Relaxed structures: R-3m Ba3P2O8(0001) on Pnna BiNbO4(010)

2 cells of Ba3P2O8(0001) on 2 of BiNbO4(010), with [1-210] along [100]; the film is strained by +3.1% and +1.9% in the plane and −1.4% along its normal. The learned potential PET-MAD placed the film on the substrate, for up to three pairs of terminations. DFT then relaxed up to 6 Å on each side of the interface, with the rest of the substrate held and the rest of the film rigid, and the same atoms of each slab alone.

The interface (18 Ba, 16 Bi, 16 Nb, 112 O and 12 P atoms), relaxed in r2SCAN+rVV10:
174
Lattice="0 5.6805 0 -9.9596 0 0 0 0 56" pbc="T T F"
Bi -6.38 4.158 6.569
Bi -1.4 4.158 6.569
O -5.592 2.336 7.145
O -0.612 2.336 7.145
O -9.667 5.044 7.289
O -4.688 5.044 7.289
O -7.495 0.698 8.348
O -2.515 0.698 8.348
O -7.373 3.715 8.365
O -2.394 3.715 8.365
Nb -6.252 1.892 8.914
Nb -1.273 1.892 8.914
Nb -8.845 4.854 9.028
Nb -3.865 4.854 9.028
O -4.995 0.695 9.697
O -0.015 0.695 9.697
O -9.892 3.488 9.668
O -4.912 3.488 9.668
O -7.07 2.359 10.684
O -2.091 2.359 10.684
O -7.924 5.189 10.785
O -2.944 5.189 10.785
Bi -8.591 1.42 11.878
Bi -3.611 1.42 11.878
Bi -6.349 4.26 11.878
Bi -1.369 4.26 11.878
O -7.052 0.469 13.032
O -2.073 0.469 13.032
O -7.887 3.31 13.032
O -2.907 3.31 13.032
O -9.935 2.041 14.126
O -4.955 2.041 14.126
O -5.005 4.881 14.126
O -0.025 4.881 14.126
Nb -6.225 0.859 14.796
Nb -1.245 0.859 14.796
Nb -8.715 3.699 14.796
Nb -3.735 3.699 14.796
O -7.495 2.041 15.466
O -2.515 2.041 15.466
O -7.445 4.881 15.466
O -2.465 4.881 15.466
O -5.397 0.469 16.56
O -0.417 0.469 16.56
O -9.542 3.31 16.56
O -4.563 3.31 16.56
Bi -8.839 1.42 17.714
Bi -3.859 1.42 17.714
Bi -6.101 4.26 17.714
Bi -1.121 4.26 17.714
O -5.397 2.371 18.868
O -0.417 2.371 18.868
O -9.542 5.211 18.868
O -4.563 5.211 18.868
O -7.495 0.799 19.962
O -2.515 0.799 19.962
O -7.445 3.639 19.962
O -2.465 3.639 19.962
Nb -6.225 1.981 20.632
Nb -1.245 1.981 20.632
Nb -8.715 4.821 20.632
Nb -3.735 4.821 20.632
O -9.935 0.799 21.302
O -4.955 0.799 21.302
O -5.005 3.639 21.302
O -0.025 3.639 21.302
O -7.052 2.371 22.396
O -2.073 2.371 22.396
O -7.887 5.211 22.396
O -2.907 5.211 22.396
Bi -8.591 1.42 23.55
Bi -3.611 1.42 23.55
Bi -6.349 4.26 23.55
Bi -1.369 4.26 23.55
O -2.006 0.497 24.644
O -6.997 0.498 24.668
O -7.917 3.362 24.724
O -2.944 3.352 24.718
O -9.743 1.821 25.833
O -4.798 1.839 25.857
O -5.226 4.637 25.899
O -0.22 4.624 25.853
Nb -6.127 0.711 26.45
Nb -1.122 0.702 26.419
Nb -8.704 3.641 26.544
Nb -3.74 3.626 26.557
O -7.363 2.068 27.034
O -2.33 2.065 27.005
O -2.715 5.072 27.123
O -7.703 5.062 27.172
O -5.395 0.443 28.27
O -0.476 0.395 28.254
O -9.42 3.1 28.291
O -4.235 3.07 28.316
Bi -3.479 1.127 28.772
Bi -8.605 1.219 28.787
Ba -1.265 3.561 30.366
Ba -6.238 5.436 30.72
O -4.063 1.559 31.069
O -9.23 1.768 31.056
O -8.955 4.946 31.13
O -3.957 4.094 31.229
O -1.27 0.304 31.36
O -6.173 2.871 31.35
P -9.75 0.452 31.741
P -4.681 2.828 31.745
Ba -3.118 0.155 33.245
O -9.508 0.538 33.244
Ba -8.137 3.097 33.211
O -1.262 3.246 33.184
O -6.268 0.015 33.255
O -4.504 2.708 33.262
P -1.349 3.105 34.714
P -6.348 0.153 34.785
O -7.076 1.457 35.204
O -2.065 1.802 35.163
O -9.86 3.105 35.3
O -2.121 4.33 35.296
O -7.122 4.599 35.331
O -4.9 0.157 35.354
Ba -9.678 0.205 35.825
Ba -4.699 3.045 35.825
Ba -3.032 0.205 37.525
Ba -8.012 3.046 37.525
O -7.822 0.198 38.066
O -5.618 1.475 38.057
O -0.646 1.777 38.054
O -2.842 3.038 38.066
O -0.638 4.315 38.057
O -5.625 4.617 38.054
P -6.352 0.206 38.576
P -1.372 3.046 38.576
Ba -9.675 0.205 40.109
O -6.344 0.206 40.112
O -3.054 0.199 40.107
O -8.034 3.039 40.107
Ba -4.695 3.045 40.109
O -1.364 3.047 40.112
P -3.042 0.202 41.643
P -8.022 3.042 41.643
O -1.571 0.213 42.15
O -6.551 3.053 42.15
O -3.769 1.471 42.165
O -8.754 1.773 42.164
O -8.749 4.311 42.165
O -3.775 4.614 42.164
Ba -6.359 0.205 42.695
Ba -1.379 3.045 42.695
Ba -9.672 0.205 44.395
Ba -4.692 3.046 44.395
O -4.502 0.198 44.937
O -2.298 1.475 44.928
O -7.285 1.777 44.924
O -9.482 3.038 44.937
O -7.277 4.315 44.928
O -2.306 4.617 44.924
P -3.033 0.206 45.434
P -8.012 3.046 45.434
O -9.701 0.193 46.953
Ba -6.35 0.211 47.028
O -3.025 0.204 46.977
O -8.005 3.045 46.977
O -4.721 3.034 46.953
Ba -1.37 3.051 47.028
P -9.68 0.204 48.498
P -4.7 3.045 48.498
O -8.216 0.203 49.009
O -0.438 1.47 49.028
O -5.425 1.787 49.038
O -3.236 3.043 49.009
O -5.418 4.31 49.028
O -0.445 4.627 49.038
Ba -3.034 0.204 49.441
Ba -8.014 3.045 49.441

The strained slab of R-3m Ba3P2O8(0001) alone (18 Ba, 48 O and 12 P atoms), relaxed in r2SCAN+rVV10:
78
Lattice="0 5.6805 0 -9.9596 0 0 0 0 32" pbc="T T F"
Ba -6.363 0.198 6.675
Ba -1.383 3.039 6.675
O -1.181 0.199 7.095
O -8.957 1.46 7.051
O -3.976 1.778 7.053
O -6.162 3.037 7.095
O -3.979 4.301 7.055
O -8.958 4.617 7.057
P -9.674 0.2 7.597
P -4.694 3.038 7.597
O -9.64 0.204 9.141
O -6.363 0.201 9.133
Ba -3.058 0.199 9.08
Ba -8.038 3.035 9.08
O -4.66 3.038 9.141
O -1.384 3.043 9.133
P -6.363 0.199 10.678
P -1.383 3.04 10.678
O -4.894 0.198 11.178
O -7.095 1.469 11.183
O -2.116 1.769 11.18
O -9.874 3.04 11.178
O -2.115 4.31 11.183
O -7.096 4.608 11.18
Ba -9.68 0.199 11.712
Ba -4.7 3.039 11.712
Ba -3.033 0.2 13.412
Ba -8.013 3.04 13.412
O -5.619 1.469 13.944
O -0.647 1.771 13.941
O -0.639 4.309 13.944
O -5.627 4.611 13.941
O -7.823 0.192 13.953
O -2.844 3.033 13.953
P -6.353 0.2 14.463
P -1.374 3.04 14.463
Ba -9.676 0.199 15.996
O -6.345 0.201 15.999
O -3.056 0.194 15.994
O -8.035 3.034 15.994
Ba -4.696 3.04 15.996
O -1.365 3.041 15.999
P -3.043 0.196 17.53
P -8.023 3.037 17.53
O -1.573 0.207 18.037
O -6.552 3.047 18.037
O -3.771 1.465 18.052
O -8.755 1.768 18.051
O -8.75 4.305 18.052
O -3.776 4.608 18.051
Ba -6.36 0.199 18.582
Ba -1.38 3.039 18.582
Ba -9.673 0.2 20.282
Ba -4.693 3.04 20.282
O -4.503 0.192 20.824
O -2.299 1.469 20.815
O -7.287 1.771 20.811
O -9.483 3.033 20.824
O -7.279 4.309 20.815
O -2.307 4.611 20.811
P -3.034 0.2 21.321
P -8.014 3.04 21.321
O -9.702 0.188 22.84
O -4.722 3.028 22.84
Ba -6.351 0.205 22.915
O -3.026 0.199 22.864
O -8.006 3.039 22.864
Ba -1.371 3.045 22.915
P -9.681 0.199 24.384
P -4.701 3.039 24.384
O -8.217 0.197 24.896
O -0.439 1.464 24.915
O -5.426 1.781 24.925
O -3.238 3.037 24.896
O -5.419 4.305 24.915
O -0.446 4.621 24.925
Ba -3.035 0.199 25.328
Ba -8.015 3.039 25.328
